Relaxed surfaces of Ba3SrSb2O9 (P-1)

Miller indices refer to the conventional cell with roughly a = 6.1 Å, b = 6.1 Å, c = 15.2 Å, alpha = 90.8°, beta = 91.5°, gamma = 119.7°. A slab's termination, or an adsorbate's site, needn't be the most stable one. Unless it was free, the lattice is the bulk crystal's, which may come from another functional.

A (001) slab (12 Ba, 36 O, 8 Sb and 4 Sr atoms), relaxed in r2SCAN with the first 22 atoms held:
60
Lattice="6.1179 0 0 -0.0417 10.6122 0 0 0 30.9601" pbc="T T F"
Sb 6.056 3.886 13.115
Sb 2.977 9.192 13.115
O 1.518 4.624 13.936
O 4.773 5.123 13.872
O 4.557 9.93 13.936
O 1.693 10.429 13.872
Ba 3.035 2.148 14.001
Ba 6.073 7.454 14.001
O 5.767 2.474 14.399
O 2.687 7.78 14.399
Sr 6.095 0.317 15.48
Sr 3.015 5.623 15.48
O 3.343 3.466 16.562
O 0.263 8.772 16.562
O 1.474 1.316 17.025
Ba 6.075 3.792 16.959
O 4.512 6.622 17.025
Ba 2.996 9.098 16.959
O 4.337 0.816 17.088
O 1.257 6.123 17.088
Sb 3.054 2.054 17.845
Sb -0.026 7.36 17.845
Sr 0.009 0.04 8.081
O 1.93 10.178 9.101
O 1.483 4.12 9.301
O 4.749 9.275 9.28
O 5.734 1.801 9.45
O 4.615 4.531 9.386
O 2.558 7.294 9.443
Ba 6.067 6.915 9.604
Ba 3.006 2.115 9.805
Sb 6.035 3.584 10.227
Sb 3.033 8.973 10.195
O 0.154 5.198 11.548
Ba 3.011 5.488 11.483
O 3.277 10.536 11.496
O 1.553 8.566 11.738
Ba 6.078 0.178 11.763
O 1.117 2.748 11.786
O 4.658 3.078 11.807
O 4.138 8.08 11.786
O 4.452 2.862 19.153
O 1.875 3.192 19.174
Ba 3.032 5.762 19.197
O 1.397 7.986 19.222
O 4.93 8.472 19.174
O 2.838 0.742 19.412
Ba 6.099 0.452 19.477
O 5.791 6.016 19.464
Sb 3.075 2.356 20.733
Sb 6.036 7.579 20.765
Ba -0.013 3.825 21.155
Ba 3.002 9.637 21.356
O 3.376 4.139 21.51
O 0.393 9.258 21.517
O 4.495 1.409 21.574
O 1.51 1.82 21.659
O 4.319 7.277 21.68
O 1.021 6.374 21.859
Sr 2.984 5.899 22.879

A (001) slab (6 Ba, 18 O, 4 Sb and 2 Sr atoms), relaxed in r2SCAN with the first 10 atoms held:
30
Lattice="6.1143 0 0 -3.0398 5.3092 0 0 0 29.7717" pbc="T T F"
Sb -0.503 3.239 12.637
O 4.08 2.557 13.825
O 0.538 2.135 14.126
Ba 2.47 4.893 14.055
O -0.394 4.58 14.228
Sb -0.795 2.97 15.483
O 4.884 1.242 16.24
O -2.22 3.975 16.304
Ba 2.215 1.212 16.369
O 0.574 3.421 16.767
Sb 2.547 1.408 7.901
O 0.799 1.052 8.626
O 3.488 0.17 9.061
O 2.928 2.876 9.116
Ba -0.565 3.164 9.189
Sr 2.556 4.995 10.122
O -0.69 1.694 11.483
O -1.672 4.391 11.608
Ba 2.579 1.477 11.653
O 1.155 3.857 11.847
Sr 2.322 4.73 17.864
O 1.221 0.582 18.724
Ba -0.724 2.987 19.346
O 2.709 2.854 19.417
O 4.225 0.473 19.798
Sb 2.123 1.189 20.317
O 4.071 1.231 21.1
O -1.162 4.791 21.174
O 0.975 2.217 21.434
Ba 2.423 4.414 21.689

A (1-10) slab (12 Ba, 36 O, 8 Sb and 4 Sr atoms), relaxed in r2SCAN with the first 26 atoms held:
60
Lattice="6.1352 0 0 -0.571 15.1626 0 0 0 26.4485" pbc="T T F"
O 5.047 13.63 11.279
Sb 2.736 5.055 11.423
Ba 2.407 13.587 11.437
Sb 3.115 2.206 11.488
Ba 2.827 8.898 11.524
O 5.73 8.964 11.457
O 1.022 5.802 11.926
O 1.721 0.99 12.047
O 3.812 6.32 12.405
O 4.493 1.47 12.624
O 2.681 3.668 12.969
Sr 5.843 7.387 13.224
Ba 5.649 11.182 13.19
Sr 5.557 14.968 13.224
Ba -0.099 3.592 13.258
O 2.868 11.106 13.479
O 1.057 13.304 13.825
O 1.738 8.454 14.043
O 3.829 13.784 14.402
O 4.528 8.971 14.523
Ba 2.723 5.876 14.924
Ba 3.143 1.187 15.011
O -0.18 5.81 14.992
Sb 2.814 9.719 15.026
Sb 2.435 12.568 14.961
O 0.503 1.144 15.169
Sr 2.827 7.613 8.098
O -0.335 11.125 8.207
Ba 2.323 11.755 8.237
O 3.998 13.486 8.738
O 4.865 8.301 8.815
O 1.479 9.087 9.146
O 0.79 13.719 9.126
Sb 5.426 12.618 9.645
O 2.833 6.077 9.73
Sb -0.294 9.758 9.686
Ba 0.003 0.852 9.78
Ba 5.701 5.865 9.937
O 3.653 1.178 9.98
O 4.21 10.969 10.231
O 1.754 3.468 10.574
O 0.683 11.378 10.597
O 4.363 3.904 10.978
O 1.173 11.07 15.475
O 4.807 3.171 15.885
O 3.81 11.416 15.872
O 1.247 3.662 16.109
Ba 5.534 13.389 16.343
O 2.012 13.691 16.547
Sb 5.786 4.87 16.705
Ba 0.019 8.364 16.673
O 2.537 8.769 16.651
Sb 0.133 2.032 16.845
O 4.124 5.699 17.157
O 5.123 0.553 17.474
O 0.905 6.032 17.594
O 1.782 1.501 17.786
O 5.844 3.44 18.229
Ba 2.572 4.156 18.342
Sr 2.574 14.99 18.346

A (110) slab (24 Ba, 72 O, 16 Sb and 8 Sr atoms), relaxed in r2SCAN with the first 48 atoms held:
120
Lattice="10.5824 0 0 0.2781 15.1708 0 0 0 28.6226" pbc="T T F"
O 2.202 13.586 12.216
O 5.621 3.638 12.545
Sb 7.193 4.992 12.65
Sb 3.793 12.575 12.636
Ba 7.335 13.53 12.642
Ba 3.707 5.878 12.672
O 1.939 8.902 12.723
Ba 0.247 11.152 12.728
Ba 10.622 3.556 12.829
O 8.93 5.807 12.834
Sr 0.143 7.354 12.779
Sr 0.282 14.94 12.779
Ba 3.534 1.179 12.916
Sb 7.076 2.134 12.921
Ba 7.162 8.831 12.885
Sb 3.676 9.716 12.907
O 5.248 11.071 13.012
O 8.667 1.123 13.342
O 6.235 6.235 13.774
O 2.811 11.336 13.949
O 1.413 5.698 14.031
O 4.375 13.728 14.074
O 7.654 3.678 14.195
O 5.927 1.367 14.272
O 8.508 10.915 14.428
O 10.235 13.227 14.35
O 1.204 0.865 14.548
O 4.166 8.895 14.592
O 2.768 3.257 14.674
O 9.927 8.359 14.849
O 7.495 13.471 15.281
O 0.332 3.522 15.61
Sb 1.904 4.877 15.715
Ba 9 5.763 15.737
Sb 9.086 12.46 15.702
Ba 2.045 13.415 15.707
Sr 5.436 7.239 15.844
O 7.232 8.787 15.788
Ba 5.54 11.037 15.794
Sr 5.575 14.824 15.844
Ba 5.333 3.441 15.895
O 3.64 5.691 15.9
Ba 8.827 1.063 15.981
Sb 1.786 2.018 15.986
Ba 1.873 8.715 15.951
Sb 8.969 9.601 15.973
O 10.541 10.955 16.078
O 3.378 1.007 16.407
O 1.246 6.3 8.367
O 10.051 13.742 8.409
O 8.26 11.094 8.544
O 2.769 3.505 8.6
O 0.979 0.932 8.692
O 9.805 8.414 8.917
O 7.325 13.602 9.462
Ba 9.202 0.941 9.634
Sb 1.99 5.076 9.613
Sb 9.017 12.651 9.581
Ba 1.679 13.69 9.605
O 0.377 3.745 9.701
Ba 9.386 5.97 9.663
Ba 1.583 8.548 9.73
Sb 1.802 2.222 9.842
Sr 5.52 7.394 9.83
Sr 5.57 15.029 9.781
O 3.765 5.876 9.858
Sb 8.935 9.794 9.914
O 10.505 11.18 9.925
Ba 5.072 3.536 10.022
Ba 5.832 11.247 9.964
O 7.157 9.003 10.067
O 3.46 1.231 10.174
O 6.728 5.738 10.887
O 1.147 6.188 11.016
O 8.162 11.443 11.106
O 9.703 13.793 11.061
O 2.572 3.708 11.163
O 0.8 1.462 11.341
O 3.275 11.042 11.344
O 4.931 13.367 11.262
O 6.395 1.05 11.434
O 8.039 3.368 11.615
O 9.54 9.025 11.594
O 4.63 8.497 11.712
O 0.949 6.096 16.911
O 6.622 5.568 17.028
O 8.123 11.225 17.008
O 9.767 13.544 17.189
O 2.304 3.552 17.278
O 4.78 13.132 17.281
O 0.648 1.227 17.361
O 8 3.151 17.516
O 3.008 10.885 17.459
O 6.459 0.8 17.562
O 4.432 8.405 17.607
O 9.434 8.856 17.735
O 2.119 13.362 18.448
O 9.005 5.591 18.556
Ba 0.508 11.057 18.601
Ba 10.329 3.346 18.659
O 5.657 3.413 18.697
Sb 7.227 4.799 18.709
Sr 10.642 7.199 18.792
O 1.814 8.717 18.764
Sb 3.777 12.371 18.781
Sr 0.288 14.735 18.842
Ba 3.996 6.045 18.892
O 5.202 10.848 18.922
Ba 3.901 0.903 19.018
Sb 7.145 1.942 19.042
Ba 6.776 8.623 18.96
Sb 3.59 9.518 19.01
Ba 6.96 13.652 18.989
O 8.837 0.991 19.161
O 6.357 6.179 19.706
O 4.601 13.661 19.931
O 2.811 11.088 20.022
O 7.902 3.499 20.079
O 6.11 0.851 20.213
O 4.334 8.294 20.256
